Relaxed surfaces of Hg8Bi (P-1)

Miller indices refer to the conventional cell with roughly a = 5.1 Å, b = 6.5 Å, c = 7.0 Å, alpha = 111.6°, beta = 91.3°, gamma = 95.8°. A slab's termination, or an adsorbate's site, needn't be the most stable one. Unless it was free, the lattice is the bulk crystal's, which may come from another functional.

A (1-10) slab (5 Bi and 40 Hg atoms), relaxed in LDA:
45
Lattice="7.0018 0 0 -2.6319 7.5373 0 0 0 33.8518" pbc="T T F"
Hg -0.766 4.585 7.39
Hg 4.267 2.287 7.588
Hg 0.256 7.321 7.565
Hg 3.403 5.029 8.383
Bi 0.012 0.271 8.692
Hg 1.409 2.954 8.679
Hg 1.003 5.831 9.994
Hg -1.172 3.746 10.243
Hg 4.668 1.031 10.294
Hg -1.611 6.675 11.237
Hg 2.207 1.813 11.354
Hg 3.29 4.503 11.522
Hg 2.916 7.365 12.768
Bi -0.236 2.585 12.872
Hg 0.798 5.398 12.941
Hg 3.059 0.787 14.037
Hg 4.151 3.496 14.153
Hg -1.7 6.216 14.192
Hg 0.692 1.739 15.522
Hg 1.813 4.478 15.508
Hg 2.909 7.166 15.735
Hg 5.111 2.574 16.756
Bi -0.729 5.328 16.926
Hg 3.066 0.544 17.095
Hg 2.636 3.489 18.117
Hg 0.483 1.38 18.33
Hg 3.731 6.178 18.343
Hg 0.243 4.44 19.66
Hg 1.393 7.159 19.699
Hg 5.117 2.331 19.814
Hg 4.746 5.257 20.911
Bi 1.41 0.533 20.98
Hg 2.628 3.291 21.084
Hg 2.255 6.152 22.33
Hg 5.969 1.305 22.497
Hg 0.153 3.98 22.615
Hg 3.508 2.087 23.558
Hg -0.285 6.909 23.609
Hg 4.541 4.824 23.857
Hg 6.768 0.164 25.173
Bi 1.162 2.847 25.16
Hg 2.141 5.627 25.469
Hg 3.91 0.831 26.263
Hg 5.289 3.334 26.287
Hg -0.691 6.07 26.462
